Relaxed crystal structures

BaSrFe4O8 (Cmc21), relaxed in r2SCAN:
{"group": "Cmc2_1", "cell": {"a": 8.159, "b": 18.759, "c": 5.356}, "sites": [["Sr", "4a", 0, 0.1319, 0.25], ["Ba", "4a", 0, 0.6148, 0.2177], ["Fe", "8b", 0.2706, 0.0432, 0.727], ["Fe", "8b", 0.2839, 0.209, 0.743], ["O", "8b", 0.2096, 0.0397, 0.3935], ["O", "8b", 0.1994, 0.126, 0.8832], ["O", "8b", 0.2749, 0.2057, 0.3959], ["O", "4a", 0, 0.4547, 0.2306], ["O", "4a", 0, 0.2882, 0.3293]]}

SrFe4O7 (P312), relaxed in r2SCAN:
{"group": "P312", "cell": {"a": 5.103, "c": 6.778}, "sites": [["Sr", "1a", 0, 0, 0], ["Fe", "1b", 0, 0, 0.5], ["Fe", "1d", "1/3", "2/3", 0.5], ["Fe", "2i", "2/3", "1/3", 0.2681], ["O", "1e", "2/3", "1/3", 0], ["O", "6l", 0.0182, 0.3283, 0.6695]]}

BaSrFe4O8 (P-31m), relaxed in r2SCAN:
{"group": "P-31m", "cell": {"a": 5.421, "c": 8.084}, "sites": [["Ba", "1a", 0, 0, 0], ["Sr", "1b", 0, 0, 0.5], ["Fe", "4h", "1/3", "2/3", 0.2271], ["O", "2c", "1/3", "2/3", 0], ["O", "6k", 0.34, 0, 0.2893]]}

SrPbFe4O8 (P31m), relaxed in r2SCAN:
{"group": "P31m", "cell": {"a": 5.435, "c": 8.053}, "sites": [["Pb", "1a", 0, 0, 0.072], ["Sr", "1a", 0, 0, 0.5293], ["Fe", "2b", "1/3", "2/3", 0.2339], ["Fe", "2b", "1/3", "2/3", 0.7825], ["O", "2b", "1/3", "2/3", 0.0107], ["O", "3c", 0.3218, 0, 0.2889], ["O", "3c", 0.635, 0, 0.7046]]}

BaSrFe4O8 (P21), relaxed in r2SCAN:
{"group": "P2_1", "cell": {"a": 8.78, "b": 9.085, "c": 5.407, "beta": 93.76}, "sites": [["Sr", "2a", 0.4881, 0, 0.2471], ["Ba", "2a", 0.0321, 0.9964, 0.1967], ["Fe", "2a", 0.2005, 0.8226, 0.7074], ["Fe", "2a", 0.7955, 0.8335, 0.7257], ["Fe", "2a", 0.7096, 0.6653, 0.2271], ["Fe", "2a", 0.6732, 0.1665, 0.8021], ["O", "2a", 0.2756, 0.1606, 0.4284], ["O", "2a", 0.7241, 0.3218, 0.6029], ["O", "2a", 0.3367, 0.4868, 0.3577], ["O", "2a", 0.2754, 0.9776, 0.9037], ["O", "2a", 0.1624, 0.2837, 0.9417], ["O", "2a", 0.2265, 0.6482, 0.8848], ["O", "2a", 0.4822, 0.2251, 0.8912], ["O", "2a", 0.9951, 0.8705, 0.6464]]}

BaSrFe4O8 (P31m), relaxed in r2SCAN:
{"group": "P31m", "cell": {"a": 5.414, "c": 16.21}, "sites": [["Ba", "1a", 0, 0, 0], ["Ba", "1a", 0, 0, 0.4995], ["Sr", "1a", 0, 0, 0.2498], ["Sr", "1a", 0, 0, 0.7497], ["Fe", "2b", "1/3", "2/3", 0.1134], ["Fe", "2b", "1/3", "2/3", 0.3861], ["Fe", "2b", "1/3", "2/3", 0.6126], ["Fe", "2b", "1/3", "2/3", 0.8869], ["O", "2b", "1/3", "2/3", 0.0002], ["O", "2b", "1/3", "2/3", 0.4994], ["O", "3c", 0.6602, 0, 0.1446], ["O", "3c", 0.3396, 0, 0.3551], ["O", "3c", 0.3388, 0, 0.6435], ["O", "3c", 0.339, 0, 0.8558]]}

SrFe2O4 (Cm), relaxed in r2SCAN:
{"group": "Cm", "cell": {"a": 5.348, "b": 9.411, "c": 8.049, "beta": 90.46}, "sites": [["Sr", "2a", 0, 0, 0], ["Sr", "2a", 0.0484, 0, 0.4922], ["Fe", "4b", -0.0066, 0.3342, 0.7276], ["Fe", "4b", 0.0138, 0.3349, 0.2761], ["O", "2a", 0.3554, 0, 0.2038], ["O", "2a", 0.6474, 0, 0.7976], ["O", "4b", 0.1568, 0.1673, 0.7846], ["O", "4b", 0.3524, 0.3353, 0.2249], ["O", "4b", 0.4703, 0.1573, 0.5008]]}
